Relaxed structures: amorphous Sr0.6P0.4O1.6 on 4H-SiC

The learned potential PET-MAD made the insulator by melting and quenching. DFT then relaxed each cell, the stacks only partly.

A periodic stack with two interfaces, and hydrogen caps where the channel is cut (C120H24O76P16Si120Sr24), relaxed in r2SCAN:
380
Lattice="9.2284 5.328 0 -9.2284 5.328 0 0 0 49.0716" pbc="T T T"
Si 6.08 5.348 0.005
Si -1.508 7.984 0.025
Si 0.01 10.638 0.018
Si 3.061 5.303 0.123
Si 1.517 8.009 0.14
Si 4.585 7.977 0.113
C -0.02 1.771 0.526
C -3.074 1.786 0.626
C -4.59 4.44 0.567
C -1.509 4.44 0.645
C 1.543 4.409 0.622
C -7.672 4.469 0.641
C 7.653 4.457 0.569
C -6.135 7.107 0.581
C -3.043 7.079 0.56
C 4.613 4.443 0.672
C -0.001 7.119 0.695
C 3.046 7.103 0.688
Si -3.071 1.777 2.524
Si -0.001 1.776 2.478
Si 3.078 1.778 2.466
Si -4.609 4.446 2.493
Si -1.533 4.439 2.514
Si 1.541 4.426 2.503
Si 4.613 4.434 2.531
Si 7.678 4.444 2.505
Si -7.684 4.454 2.519
Si -3.068 7.093 2.486
Si -0.004 7.102 2.543
Si 3.065 7.104 2.559
C -1.538 0.888 3.142
C 1.538 0.888 3.142
C -6.152 3.552 3.142
C -3.076 3.552 3.142
C 0 3.552 3.142
C 3.076 3.552 3.142
C 6.152 3.552 3.142
C -4.614 6.216 3.142
C -1.538 6.216 3.142
C 1.538 6.216 3.142
C 4.614 6.216 3.142
C 0 8.88 3.142
Si -1.538 0.888 5.036
Si 1.538 0.888 5.036
Si -6.152 3.552 5.036
Si -3.076 3.552 5.036
Si 0 3.552 5.036
Si 3.076 3.552 5.036
Si 6.152 3.552 5.036
Si -4.614 6.216 5.036
Si -1.538 6.216 5.036
Si 1.538 6.216 5.036
Si 4.614 6.216 5.036
Si 0 8.88 5.036
C -3.076 1.776 5.666
C 0 1.776 5.666
C 3.076 1.776 5.666
C -7.69 4.44 5.666
C -4.614 4.44 5.666
C -1.538 4.44 5.666
C 1.538 4.44 5.666
C 4.614 4.44 5.666
C 7.69 4.44 5.666
C -3.076 7.104 5.666
C 0 7.104 5.666
C 3.076 7.104 5.666
Si -3.076 1.776 7.554
Si 0 1.776 7.554
Si 3.076 1.776 7.554
Si -7.69 4.44 7.554
Si -4.614 4.44 7.554
Si -1.538 4.44 7.554
Si 1.538 4.44 7.554
Si 4.614 4.44 7.554
Si 7.69 4.44 7.554
Si -3.076 7.104 7.554
Si 0 7.104 7.554
Si 3.076 7.104 7.554
C 0 0 8.178
C -4.614 2.664 8.178
C -1.538 2.664 8.178
C 1.538 2.664 8.178
C 4.614 2.664 8.178
C -6.152 5.328 8.178
C -3.076 5.328 8.178
C 0 5.328 8.178
C 3.076 5.328 8.178
C 6.152 5.328 8.178
C -1.538 7.992 8.178
C 1.538 7.992 8.178
Si 0 0 10.071
Si -4.614 2.664 10.071
Si -1.538 2.664 10.071
Si 1.538 2.664 10.071
Si 4.614 2.664 10.071
Si -6.152 5.328 10.071
Si -3.076 5.328 10.071
Si 0 5.328 10.071
Si 3.076 5.328 10.071
Si 6.152 5.328 10.071
Si -1.538 7.992 10.071
Si 1.538 7.992 10.071
C -3.076 1.776 10.702
C 0 1.776 10.702
C 3.076 1.776 10.702
C -7.69 4.44 10.702
C -4.614 4.44 10.702
C -1.538 4.44 10.702
C 1.538 4.44 10.702
C 4.614 4.44 10.702
C 7.69 4.44 10.702
C -3.076 7.104 10.702
C 0 7.104 10.702
C 3.076 7.104 10.702
H -3.076 1.776 11.772
H 0 1.776 11.772
H 3.076 1.776 11.772
H -7.69 4.44 11.772
H -4.614 4.44 11.772
H -1.538 4.44 11.772
H 1.538 4.44 11.772
H 4.614 4.44 11.772
H 7.69 4.44 11.772
H -3.076 7.104 11.772
H 0 7.104 11.772
H 3.076 7.104 11.772
H -3.076 1.776 15.632
H 0 1.776 15.632
H 3.076 1.776 15.632
H -7.69 4.44 15.632
H -4.614 4.44 15.632
H -1.538 4.44 15.632
H 1.538 4.44 15.632
H 4.614 4.44 15.632
H 7.69 4.44 15.632
H -3.076 7.104 15.632
H 0 7.104 15.632
H 3.076 7.104 15.632
C -3.076 1.776 16.702
C 0 1.776 16.702
C 3.076 1.776 16.702
C -7.69 4.44 16.702
C -4.614 4.44 16.702
C -1.538 4.44 16.702
C 1.538 4.44 16.702
C 4.614 4.44 16.702
C 7.69 4.44 16.702
C -3.076 7.104 16.702
C 0 7.104 16.702
C 3.076 7.104 16.702
Si 0 0 17.333
Si -4.614 2.664 17.333
Si -1.538 2.664 17.333
Si 1.538 2.664 17.333
Si 4.614 2.664 17.333
Si -6.152 5.328 17.333
Si -3.076 5.328 17.333
Si 0 5.328 17.333
Si 3.076 5.328 17.333
Si 6.152 5.328 17.333
Si -1.538 7.992 17.333
Si 1.538 7.992 17.333
C 0 0 19.227
C -4.614 2.664 19.227
C -1.538 2.664 19.227
C 1.538 2.664 19.227
C 4.614 2.664 19.227
C -6.152 5.328 19.227
C -3.076 5.328 19.227
C 0 5.328 19.227
C 3.076 5.328 19.227
C 6.152 5.328 19.227
C -1.538 7.992 19.227
C 1.538 7.992 19.227
Si -3.076 1.776 19.85
Si 0 1.776 19.85
Si 3.076 1.776 19.85
Si -7.69 4.44 19.85
Si -4.614 4.44 19.85
Si -1.538 4.44 19.85
Si 1.538 4.44 19.85
Si 4.614 4.44 19.85
Si 7.69 4.44 19.85
Si -3.076 7.104 19.85
Si 0 7.104 19.85
Si 3.076 7.104 19.85
C -3.076 1.776 21.738
C 0 1.776 21.738
C 3.076 1.776 21.738
C -7.69 4.44 21.738
C -4.614 4.44 21.738
C -1.538 4.44 21.738
C 1.538 4.44 21.738
C 4.614 4.44 21.738
C 7.69 4.44 21.738
C -3.076 7.104 21.738
C 0 7.104 21.738
C 3.076 7.104 21.738
Si -1.538 0.888 22.369
Si 1.538 0.888 22.369
Si -6.152 3.552 22.369
Si -3.076 3.552 22.369
Si 0 3.552 22.369
Si 3.076 3.552 22.369
Si 6.152 3.552 22.369
Si -4.614 6.216 22.369
Si -1.538 6.216 22.369
Si 1.538 6.216 22.369
Si 4.614 6.216 22.369
Si 0 8.88 22.369
C -1.538 0.888 24.262
C 1.538 0.888 24.262
C -6.152 3.552 24.262
C -3.076 3.552 24.262
C 0 3.552 24.262
C 3.076 3.552 24.262
C 6.152 3.552 24.262
C -4.614 6.216 24.262
C -1.538 6.216 24.262
C 1.538 6.216 24.262
C 4.614 6.216 24.262
C 0 8.88 24.262
Si 6.151 7.1 24.835
Si 0.014 1.772 24.922
Si 3.072 1.775 24.94
Si -4.621 4.446 24.891
Si -1.542 4.434 24.854
Si 1.536 4.444 24.883
Si 4.613 4.439 24.904
Si -3.082 7.102 24.869
Si 0.004 7.109 24.875
Si 3.075 7.1 24.893
Si -1.538 9.761 24.908
Si 1.536 9.768 24.935
C -1.555 4.417 26.727
C -3.087 7.094 26.721
C -0.001 7.113 26.735
C 6.158 7.096 26.681
C -4.625 4.444 26.797
C 4.606 4.443 26.805
C 1.511 4.467 26.783
C 3.084 7.092 26.787
C 1.529 9.76 26.828
C 0.015 1.776 26.89
C 3.066 1.788 26.853
C -1.553 9.756 26.86
Si -1.564 2.653 27.325
Si -3.087 5.336 27.314
Si -0.047 5.355 27.303
Si -1.553 7.941 27.337
Si 4.623 7.984 27.278
Si 3.062 5.323 27.398
Si 6.127 5.35 27.359
Si 1.563 2.725 27.465
Si -6.171 5.321 27.542
Si -4.589 7.979 27.503
Si 1.539 7.971 27.506
Si 0.012 10.618 27.501
O -4.36 2.545 28.953
O -1.844 2.568 28.999
O -2.856 5.42 28.991
O -0.372 5.415 28.954
O 6.116 5.708 29.033
O -1.564 7.607 28.999
O 1.594 3.058 29.143
O -6.117 5.241 29.125
O 2.979 5.183 29.062
O 1.578 7.803 29.063
O -4.428 7.989 29.061
O -0.065 10.604 29.135
P -3.093 1.845 29.599
P -1.595 6.15 29.569
P 2.216 4.248 30.087
P -0.232 10.375 30.727
Sr 3.17 8.463 30.779
O 1.22 4.977 30.908
O 3.19 3.548 31.01
Sr -6.904 6.528 31.015
O -1.511 9.637 31.014
O -3.227 1.965 31.059
O -1.65 6.191 31.052
O 1.009 9.625 31.202
O -0.211 1.119 31.329
Sr -3.58 8.429 31.309
Sr 0.338 7.341 32.388
O -5.315 4.954 32.464
O 2.692 7.178 32.733
Sr 6.984 6.052 33.055
O 5.191 4.503 33.174
Sr -2.051 4.651 33.23
Sr 2.769 4.83 33.268
O 2.98 1.781 33.398
O -3.727 6.665 33.371
P -5.138 6.04 33.557
O -1.067 8.965 33.876
O -0.046 5.573 33.978
O -2.944 2.722 34.303
Sr 3.806 8.265 34.496
O -5.261 5.431 34.962
Sr -3.416 8.565 35.032
O -0.573 0.376 35.2
O 1.128 9.152 35.19
P -0.379 9.493 35.157
Sr 1.809 1.152 35.781
O 3.427 3.814 35.852
O 2.95 6.295 36.027
Sr 0.48 6.638 36.042
O 5.306 5.428 36.315
O -1.089 8.768 36.339
Sr -2.235 2 36.486
P 3.83 5.138 36.509
O 0.164 2.447 37.289
O -2.477 3.977 38.006
O 3.523 5.018 38.097
O -7.863 5.763 38.187
O 0.287 6.653 38.384
P 0.198 1.424 38.453
O 8.097 5.957 38.471
O -4.498 2.756 38.869
O 5.782 4.099 38.948
Sr -1.046 8.691 38.928
P -3.641 4.043 39.044
O -4.478 5.305 38.951
P 4.38 4.417 39.389
Sr -0.449 4.587 39.458
Sr 2.43 7.107 39.486
O 0.393 2.151 39.791
O 3.557 3.277 39.922
Sr -6.329 6.351 40.047
Sr 6.516 6.683 40.248
O -2.911 3.94 40.434
O 4.302 5.585 40.37
O 0.274 7.769 41.076
O 1.494 5.573 41.208
O 7.507 5.044 41.819
O -0.913 5.633 41.846
O -6.893 4.813 41.945
P 0.396 6.439 41.889
Sr 3.3 4.208 42.524
O -5.859 7.023 42.538
O -2.741 1.831 42.678
Sr -2.713 4.227 42.92
Sr 0.184 9.371 43.013
P -6.226 5.639 43.064
P 6.796 5.679 43.078
O 0.807 6.828 43.321
O 5.536 4.891 43.389
O -4.965 4.934 43.612
O 7.868 5.693 44.199
O -7.216 5.681 44.281
O 1.933 3.566 44.492
Sr 0.173 2.019 45.258
O -1.164 4.329 45.401
Sr 1.129 5.525 45.422
O 4.088 6.413 45.44
O 0.306 8.713 45.416
O -3.453 3.549 45.569
Sr -5.875 3.705 45.56
Sr 3.416 2.153 45.754
P -2.282 4.01 46.377
P 4.423 6.236 46.864
P 0.089 8.83 46.864
O 1.513 2.565 47.336
O -6.066 5.292 47.348
O 4.808 2.818 47.443
O -1.727 2.857 47.367
O -2.791 5.147 47.361
O 5.742 5.577 47.385
O -1.185 8.14 47.425
O 0.037 10.318 47.395
O 0.085 5.475 47.5
O 3.218 5.46 47.519
O 4.426 7.681 47.532
O 1.364 8.142 47.519
Si 1.559 2.644 48.927
Si -6.122 5.355 48.945
Si -3.009 5.298 49.033
Si -4.588 8.003 48.997
Si -1.554 2.709 49.055
Si 0.038 5.347 49.052

A periodic stack with two interfaces, and hydrogen caps where the channel is cut (C120H24O76P16Si120Sr24), relaxed in r2SCAN:
380
Lattice="9.2284 5.328 0 -9.2284 5.328 0 0 0 48.3578" pbc="T T T"
Si -4.627 2.685 0.133
Si -6.163 5.335 0.078
Si -3.101 5.327 0.129
C -3.079 1.78 0.594
C -0.023 1.757 0.585
C 3.067 1.776 0.596
C -1.535 4.44 0.588
C 1.563 4.426 0.598
C 4.611 4.425 0.63
C 0.005 7.096 0.593
C 3.048 7.125 0.613
C -1.591 9.718 0.616
C 1.527 9.76 0.602
C -4.634 4.444 0.729
C -3.116 7.083 0.663
Si -3.067 1.776 2.492
Si -0.004 1.78 2.472
Si 3.076 1.787 2.494
Si -1.532 4.438 2.489
Si 1.544 4.439 2.479
Si 4.616 4.438 2.494
Si 7.681 4.434 2.49
Si -3.083 7.112 2.524
Si 0 7.108 2.485
Si 3.065 7.107 2.506
Si 1.533 9.768 2.501
Si -4.618 4.444 2.574
C -1.538 0.888 3.142
C 1.538 0.888 3.142
C -6.152 3.552 3.142
C -3.076 3.552 3.142
C 0 3.552 3.142
C 3.076 3.552 3.142
C 6.152 3.552 3.142
C -4.614 6.216 3.142
C -1.538 6.216 3.142
C 1.538 6.216 3.142
C 4.614 6.216 3.142
C 0 8.88 3.142
Si -1.538 0.888 5.036
Si 1.538 0.888 5.036
Si -6.152 3.552 5.036
Si -3.076 3.552 5.036
Si 0 3.552 5.036
Si 3.076 3.552 5.036
Si 6.152 3.552 5.036
Si -4.614 6.216 5.036
Si -1.538 6.216 5.036
Si 1.538 6.216 5.036
Si 4.614 6.216 5.036
Si 0 8.88 5.036
C -3.076 1.776 5.666
C 0 1.776 5.666
C 3.076 1.776 5.666
C -7.69 4.44 5.666
C -4.614 4.44 5.666
C -1.538 4.44 5.666
C 1.538 4.44 5.666
C 4.614 4.44 5.666
C 7.69 4.44 5.666
C -3.076 7.104 5.666
C 0 7.104 5.666
C 3.076 7.104 5.666
Si -3.076 1.776 7.554
Si 0 1.776 7.554
Si 3.076 1.776 7.554
Si -7.69 4.44 7.554
Si -4.614 4.44 7.554
Si -1.538 4.44 7.554
Si 1.538 4.44 7.554
Si 4.614 4.44 7.554
Si 7.69 4.44 7.554
Si -3.076 7.104 7.554
Si 0 7.104 7.554
Si 3.076 7.104 7.554
C 0 0 8.178
C -4.614 2.664 8.178
C -1.538 2.664 8.178
C 1.538 2.664 8.178
C 4.614 2.664 8.178
C -6.152 5.328 8.178
C -3.076 5.328 8.178
C 0 5.328 8.178
C 3.076 5.328 8.178
C 6.152 5.328 8.178
C -1.538 7.992 8.178
C 1.538 7.992 8.178
Si 0 0 10.071
Si -4.614 2.664 10.071
Si -1.538 2.664 10.071
Si 1.538 2.664 10.071
Si 4.614 2.664 10.071
Si -6.152 5.328 10.071
Si -3.076 5.328 10.071
Si 0 5.328 10.071
Si 3.076 5.328 10.071
Si 6.152 5.328 10.071
Si -1.538 7.992 10.071
Si 1.538 7.992 10.071
C -3.076 1.776 10.702
C 0 1.776 10.702
C 3.076 1.776 10.702
C -7.69 4.44 10.702
C -4.614 4.44 10.702
C -1.538 4.44 10.702
C 1.538 4.44 10.702
C 4.614 4.44 10.702
C 7.69 4.44 10.702
C -3.076 7.104 10.702
C 0 7.104 10.702
C 3.076 7.104 10.702
H -3.076 1.776 11.772
H 0 1.776 11.772
H 3.076 1.776 11.772
H -7.69 4.44 11.772
H -4.614 4.44 11.772
H -1.538 4.44 11.772
H 1.538 4.44 11.772
H 4.614 4.44 11.772
H 7.69 4.44 11.772
H -3.076 7.104 11.772
H 0 7.104 11.772
H 3.076 7.104 11.772
H -3.076 1.776 15.632
H 0 1.776 15.632
H 3.076 1.776 15.632
H -7.69 4.44 15.632
H -4.614 4.44 15.632
H -1.538 4.44 15.632
H 1.538 4.44 15.632
H 4.614 4.44 15.632
H 7.69 4.44 15.632
H -3.076 7.104 15.632
H 0 7.104 15.632
H 3.076 7.104 15.632
C -3.076 1.776 16.702
C 0 1.776 16.702
C 3.076 1.776 16.702
C -7.69 4.44 16.702
C -4.614 4.44 16.702
C -1.538 4.44 16.702
C 1.538 4.44 16.702
C 4.614 4.44 16.702
C 7.69 4.44 16.702
C -3.076 7.104 16.702
C 0 7.104 16.702
C 3.076 7.104 16.702
Si 0 0 17.333
Si -4.614 2.664 17.333
Si -1.538 2.664 17.333
Si 1.538 2.664 17.333
Si 4.614 2.664 17.333
Si -6.152 5.328 17.333
Si -3.076 5.328 17.333
Si 0 5.328 17.333
Si 3.076 5.328 17.333
Si 6.152 5.328 17.333
Si -1.538 7.992 17.333
Si 1.538 7.992 17.333
C 0 0 19.227
C -4.614 2.664 19.227
C -1.538 2.664 19.227
C 1.538 2.664 19.227
C 4.614 2.664 19.227
C -6.152 5.328 19.227
C -3.076 5.328 19.227
C 0 5.328 19.227
C 3.076 5.328 19.227
C 6.152 5.328 19.227
C -1.538 7.992 19.227
C 1.538 7.992 19.227
Si -3.076 1.776 19.85
Si 0 1.776 19.85
Si 3.076 1.776 19.85
Si -7.69 4.44 19.85
Si -4.614 4.44 19.85
Si -1.538 4.44 19.85
Si 1.538 4.44 19.85
Si 4.614 4.44 19.85
Si 7.69 4.44 19.85
Si -3.076 7.104 19.85
Si 0 7.104 19.85
Si 3.076 7.104 19.85
C -3.076 1.776 21.738
C 0 1.776 21.738
C 3.076 1.776 21.738
C -7.69 4.44 21.738
C -4.614 4.44 21.738
C -1.538 4.44 21.738
C 1.538 4.44 21.738
C 4.614 4.44 21.738
C 7.69 4.44 21.738
C -3.076 7.104 21.738
C 0 7.104 21.738
C 3.076 7.104 21.738
Si -1.538 0.888 22.369
Si 1.538 0.888 22.369
Si -6.152 3.552 22.369
Si -3.076 3.552 22.369
Si 0 3.552 22.369
Si 3.076 3.552 22.369
Si 6.152 3.552 22.369
Si -4.614 6.216 22.369
Si -1.538 6.216 22.369
Si 1.538 6.216 22.369
Si 4.614 6.216 22.369
Si 0 8.88 22.369
C -1.538 0.888 24.262
C 1.538 0.888 24.262
C -6.152 3.552 24.262
C -3.076 3.552 24.262
C 0 3.552 24.262
C 3.076 3.552 24.262
C 6.152 3.552 24.262
C -4.614 6.216 24.262
C -1.538 6.216 24.262
C 1.538 6.216 24.262
C 4.614 6.216 24.262
C 0 8.88 24.262
Si -3.082 1.785 24.882
Si 0.006 1.775 24.909
Si 3.071 1.782 24.902
Si -7.681 4.442 24.921
Si -1.541 4.441 24.928
Si 1.54 4.446 24.921
Si 4.622 4.444 24.864
Si 7.69 4.45 24.924
Si -4.611 4.452 24.905
Si -3.065 7.098 24.914
Si -0.006 7.114 24.921
Si 3.077 7.105 24.901
C 4.648 4.433 26.719
C 6.118 7.111 26.735
C 0.036 1.754 26.785
C 3.061 1.797 26.772
C -7.644 4.421 26.8
C -1.53 4.404 26.818
C -4.602 4.463 26.764
C 1.555 4.452 26.848
C 7.686 4.476 26.835
C -3.035 7.07 26.787
C -0.017 7.115 26.798
C 3.079 7.073 26.784
Si -4.63 2.725 27.449
Si 3.154 5.303 27.369
Si 6.123 5.38 27.369
Si -4.578 7.996 27.389
Si -1.542 2.619 27.454
Si 1.526 2.676 27.456
Si -9.174 5.326 27.502
Si -3.068 5.324 27.535
Si -6.106 5.385 27.48
Si -0.02 5.362 27.496
Si -1.544 8.047 27.533
Si 1.549 7.99 27.488
O 4.705 2.727 28.944
O -1.613 2.274 28.99
O -4.705 2.739 29.017
O 1.452 2.723 29.112
O 3.433 5.143 29.077
O -3.034 5.234 29.143
O -0.026 5.411 29.091
O -6.011 5.51 29.063
O 5.881 5.49 29.083
O 1.584 7.868 29.085
O -1.567 8.14 29.131
O 0.18 10.533 29.084
P 4.677 5.249 30.085
Sr 1.707 5.974 30.523
Sr -3.033 3.138 30.58
Sr -7.218 4.333 30.56
P 1.132 2.721 30.663
Sr 7.757 4.867 30.673
Sr -1.643 6.373 30.666
Sr -5.226 7.172 30.873
O -0.231 3.286 31.008
O 5.122 4.15 31.015
O 4.307 6.42 31.014
O 1.422 1.328 31.217
O 2.192 3.658 31.305
O -0.467 8.34 32.128
O -4.974 4.908 32.413
O -1.231 1.155 32.629
O 0.314 6.01 32.61
O -2.483 4.529 32.725
O -3.402 6.872 32.732
P 0.377 7.474 33.041
O 1.829 7.969 33.074
P -3.685 5.406 33.152
Sr -0.113 3.475 33.356
Sr 3.827 6.282 33.556
O 6.047 5.601 33.92
P 7.499 6.126 34.028
O 2.037 1.801 34.547
O -0.273 7.484 34.513
O 2.455 4.302 34.591
Sr -6.386 4.473 34.614
O 8.283 4.996 34.733
O -3.939 5.329 34.672
P 3.028 2.908 34.79
O -1.569 2.084 34.897
Sr -2.852 8.637 34.937
O 3.964 7.81 35.37
Sr -3.217 3.389 36.093
P 0.162 7.671 36.081
O 1.157 8.81 36.161
O 0.699 6.358 36.624
O 5.426 4.921 36.691
O -1.174 8.015 36.725
Sr 8.91 5.435 37.095
Sr 3.143 6.573 37.227
O -2.689 1.618 37.778
O 1.494 1.663 37.817
P 5.959 5.504 38.008
O -3.12 4.943 38.125
O -5.399 6.082 38.176
O 7.087 4.669 38.632
O -7.491 4.824 38.903
P -6.872 6.394 38.926
Sr -0.974 6.554 38.926
O 4.785 5.656 39.002
P -4.024 5.837 38.993
O 3.429 8.268 38.987
O -3.36 7.188 39.213
O 0.995 7.908 39.618
P 2.215 8.826 39.71
Sr -3.36 2.779 39.978
O -4.362 5.127 40.287
Sr 5.649 3.918 40.661
O -1.16 4.058 40.711
O -6.751 3.897 41.159
O -0.93 6.432 41.42
Sr 0.957 2.828 41.457
O 6.463 6.352 41.547
O 3.32 3.765 41.562
P -1.229 5.011 41.954
Sr 0.386 8.347 42.263
O -1.729 9.544 42.307
O -0.33 0.996 42.391
P 7.469 5.757 42.546
Sr -5.112 5.348 42.605
O -2.573 4.946 42.685
O -4.308 7.66 42.877
P 3.686 3.254 42.975
O -0.118 4.567 42.967
O 2.436 2.469 43.481
O 4.046 4.421 43.915
O 7.016 5.981 44.003
O 1.461 9.459 44.43
O 2.382 7.115 44.48
O -0.063 7.512 44.593
O -4.518 4.346 44.744
Sr 4.765 6.589 45.023
P 1.313 8.064 45.04
Sr 0.132 1.261 45.081
Sr 1.832 4.542 45.142
Sr -1.564 5.562 45.107
Sr -2.832 8.943 45.078
P -4.657 4.452 46.214
O 1.519 2.599 46.64
O -1.538 2.724 46.577
O -4.516 7.944 46.646
O 1.492 8.06 46.621
O -5.911 5.175 46.748
O 0.105 5.276 46.683
O 6.083 5.359 46.676
O 3.248 5.489 46.717
O -1.723 7.631 46.724
O -0.124 10.412 46.737
O -4.667 2.996 46.806
O -3.39 5.171 46.797
Si -1.527 2.686 48.17
Si 1.524 2.67 48.232
Si 4.618 2.693 48.223
Si 0.026 5.329 48.271
Si 6.14 5.341 48.264
Si 9.178 5.304 48.292
Si 3.107 5.358 48.29
Si -1.581 7.947 48.277
Si 1.498 8.009 48.273
